Relaxed point defects in CsPd2S3 (R-3m)

Each is one defect in a periodic cell, named by the atoms that it adds and removes. Nearby atoms may have rearranged, and its site needn't be the most stable one. Unless it was free, the lattice is the bulk crystal's, which may come from another functional.

One interstitial H atom (Cs8HPd16S24, charge +1), loosely relaxed in r2SCAN+rVV10:
49
Lattice="-6.9797 -4.0297 7.0549 0 8.0594 7.0549 -6.9797 4.0297 -7.0549" pbc="T T T"
Cs -6.991 4.006 -2.95
S -1.811 1.041 -1.257
S -12.169 1.064 -1.254
S -8.685 7.085 -1.289
S -6.977 10.038 -1.315
S -8.763 1.06 -1.205
S -5.22 1.073 -1.191
S -10.476 3.998 -1.245
S -3.513 4.011 -1.212
S -5.245 7.075 -1.199
Pd -10.481 0.027 -0.009
Pd -6.994 0.035 0.03
Pd -3.5 0.019 -0.003
Pd -1.763 2.977 0.004
Pd -8.733 3.055 -0.004
Pd -5.255 3.061 0.027
Pd -6.989 6.075 -0.028
Pd -3.529 6.095 0.04
S -8.697 5.056 1.189
S -5.306 5.052 1.247
S -7.001 2.104 1.25
H -1.304 4.847 2.443
Cs -10.465 2.046 2.915
Cs -3.566 1.96 2.934
Cs -7.038 8.124 2.924
Cs -7.018 0.032 4.13
Cs -10.453 6.088 4.104
Cs -3.625 6.143 4.144
S -8.709 3.102 5.84
S -5.267 3.111 5.806
S -7.002 6.037 5.855
Pd -5.238 -0.989 7.036
Pd -3.482 2.049 7.012
Pd -6.94 2.094 7.037
Pd -1.738 5.048 6.976
Pd -12.232 5.055 7.019
Pd -8.751 5.078 7.077
Pd -5.234 5.081 7.054
S -6.98 -1.991 8.247
S -8.614 0.966 8.156
S -5.256 1.021 8.245
S -3.466 4.111 8.24
S -12.203 7.043 8.226
S -1.771 7.02 8.217
S -10.505 4.132 8.302
S -8.786 7.066 8.295
S -5.199 7.059 8.3
Cs -6.938 4.166 9.977
Pd -6.982 4.034 14.046

One interstitial H atom (Cs8HPd16S24, charge -1), loosely relaxed in r2SCAN+rVV10:
49
Lattice="-6.9797 -4.0297 7.0549 0 8.0594 7.0549 -6.9797 4.0297 -7.0549" pbc="T T T"
Cs -7.002 4.002 -2.905
S -12.187 1.026 -1.257
S -6.991 10.013 -1.258
S -8.769 1.034 -1.241
S -1.811 1.033 -1.247
S -5.226 1.101 -1.184
S -10.459 3.979 -1.244
S -8.663 7.049 -1.248
S -5.298 7.013 -1.176
S -3.626 3.978 -1.105
Pd -8.762 2.997 0.038
Pd -1.773 3.029 -0.014
Pd -3.534 6.021 0.04
Pd -5.36 3.024 0.149
Pd -7.018 6.019 0.054
S -7.095 1.974 1.321
S -8.72 4.985 1.275
S -5.634 4.886 1.554
Cs -3.463 2.031 2.895
Cs -6.95 8.096 2.88
Cs -10.598 1.922 2.957
Cs -3.479 6.041 4.013
Cs -7.03 -0.152 4.099
Cs -10.576 6.037 4.069
H -7.431 3.662 4.571
S -8.395 3.168 5.416
S -5.209 3.084 5.702
S -6.89 6.088 5.708
Pd -8.643 5.036 6.849
Pd -6.932 2.047 6.884
Pd -5.242 -1.011 7.024
Pd -3.492 2.002 7.028
Pd -12.205 5.026 7.021
Pd -5.217 5.049 6.979
Pd -1.761 5.025 7.015
Pd -10.478 8.036 7.013
Pd -6.994 8.059 7.043
Pd -3.512 8.056 7.031
S -10.359 4.087 8.132
S -6.988 -1.972 8.249
S -5.331 1.002 8.217
S -8.636 1.054 8.167
S -3.51 4.064 8.245
S -8.777 6.935 8.194
S -12.189 7.023 8.245
S -1.796 7.016 8.24
S -5.213 7.01 8.258
Cs -7.054 3.984 9.906
Pd -6.995 4.024 14.074

One interstitial H atom (Cs16HPd32S48, atomic moments summing to 0.8 μB), relaxed in r2SCAN+rVV10:
97
Lattice="-6.9797 -12.0892 0 -13.9594 0 0 -6.9797 -4.0297 -14.1098" pbc="T T T"
Pd -22.682 -13.098 -14.089
Pd -19.21 -13.088 -14.064
Pd -20.937 -10.092 -14.067
Pd -17.484 -10.098 -14.089
S -15.613 -11.03 -12.979
S -17.354 -8.01 -12.988
S -13.943 -14.044 -12.897
S -12.283 -11.063 -12.932
S -10.444 -8.008 -12.884
S -19.131 -5.06 -12.9
S -15.719 -5.116 -12.94
S -12.155 -5.045 -12.886
S -8.74 -5.049 -12.9
S -20.955 -14.07 -12.845
S -19.337 -11.162 -12.766
S -22.656 -11.114 -12.847
Cs -24.451 -14.124 -11.19
Cs -17.417 -14.076 -11.191
Cs -13.962 -8.064 -11.221
Cs -20.893 -8.038 -11.193
Cs -10.485 -10.077 -10.003
Cs -17.411 -10.046 -10.036
Cs -13.973 -4.053 -10.002
Cs -6.984 -4.031 -9.991
S -22.658 -13.083 -8.307
S -19.225 -13.079 -8.313
S -15.662 -13.083 -8.282
S -12.261 -13.084 -8.284
S -20.937 -10.109 -8.313
S -13.959 -10.118 -8.303
S -19.161 -7.022 -8.279
S -15.743 -7.03 -8.3
S -12.179 -7.031 -8.305
S -8.755 -7.022 -8.293
S -17.462 -4.078 -8.281
S -10.458 -4.073 -8.293
Pd -20.94 -14.106 -7.083
Pd -17.45 -14.105 -7.066
Pd -22.686 -11.081 -7.083
Pd -19.192 -11.081 -7.092
Pd -15.705 -11.082 -7.071
Pd -12.215 -11.082 -7.072
Pd -20.939 -8.06 -7.064
Pd -17.45 -8.06 -7.067
Pd -13.959 -8.059 -7.075
Pd -10.469 -8.06 -7.08
Pd -15.705 -5.038 -7.07
Pd -12.214 -5.038 -7.078
Pd -3.495 -2.017 -7.06
Pd -8.726 -5.038 -7.049
Pd -5.242 -5.039 -7.045
Pd -6.984 -2.02 -7.047
S -8.765 -9.096 -5.857
S -12.258 -3.043 -5.856
S -17.459 -12.041 -5.85
S -10.467 -12.039 -5.847
S -19.157 -9.101 -5.846
S -15.739 -9.088 -5.846
S -12.177 -9.088 -5.848
S -13.958 -6.002 -5.846
S -6.989 -6.01 -5.81
S -15.66 -3.044 -5.845
S -8.699 -3.047 -5.814
S -5.269 -3.042 -5.819
Cs -20.935 -12.094 -4.158
Cs -13.946 -12.042 -4.144
Cs -17.408 -6.057 -4.141
Cs -10.54 -6.095 -4.142
Cs -6.991 -8.145 -2.963
Cs -10.538 -1.985 -2.968
Cs -13.957 -8.056 -2.914
Cs -3.447 -1.986 -2.949
H -7.501 -4.344 -2.456
S -8.414 -4.868 -1.581
S -5.166 -4.972 -1.284
S -6.881 -1.992 -1.289
S -19.131 -11.048 -1.229
S -15.716 -11.044 -1.233
S -12.161 -11.021 -1.21
S -8.743 -11.046 -1.234
S -17.42 -8.092 -1.231
S -10.49 -8.101 -1.21
S -15.627 -5.024 -1.213
S -12.255 -5.04 -1.216
S -13.938 -2.052 -1.236
Pd -8.644 -3.004 -0.15
Pd -6.92 -5.995 -0.142
Pd -20.918 -12.081 -0.012
Pd -13.936 -12.074 -0.005
Pd -10.449 -12.072 -0.006
Pd -19.182 -9.045 -0.018
Pd -8.706 -9.046 -0.018
Pd -17.422 -6.037 -0.003
Pd -15.679 -3.017 -0.008
Pd -12.184 -3.022 -0.025
Pd -5.179 -2.994 -0.026
Pd -10.442 -0.007 -0.021
